Relaxed crystal structures

Mn2GaGe (I4/mmm), relaxed in r2SCAN:
{"group": "I4/mmm", "cell": {"a": 3.962, "c": 7.516}, "sites": [["Ga", "2a", 0, 0, 0], ["Ge", "2b", 0, 0, 0.5], ["Mn", "4d", 0, 0.5, 0.25]]}

Mn4GaGe3 (R3), relaxed in r2SCAN:
{"group": "R3", "cell": {"a": 6.872, "c": 8.487}, "sites": [["Mn", "3a", 0, 0, 0.136], ["Mn", "9b", 0.3515, 0.4244, 0.2764], ["Ga", "3a", 0, 0, 0.8354], ["Ge", "9b", 0.9586, 0.2356, 0.3755]]}

YMn3GaGe (P-6m2), relaxed in r2SCAN:
{"group": "P-6m2", "cell": {"a": 5.564, "c": 3.956}, "sites": [["Y", "1a", 0, 0, 0], ["Ga", "1c", "1/3", "2/3", 0], ["Ge", "1e", "2/3", "1/3", 0], ["Mn", "3k", 0.5008, 0.4992, 0.5]]}

LaMnFeGaGe (Imm2), relaxed in r2SCAN:
{"group": "Imm2", "cell": {"a": 4.3, "b": 4.187, "c": 10.655}, "sites": [["La", "2a", 0, 0, 0], ["Mn", "2b", 0, 0.5, 0.2536], ["Fe", "2b", 0, 0.5, 0.7612], ["Ge", "2a", 0, 0, 0.3836], ["Ga", "2a", 0, 0, 0.6291]]}
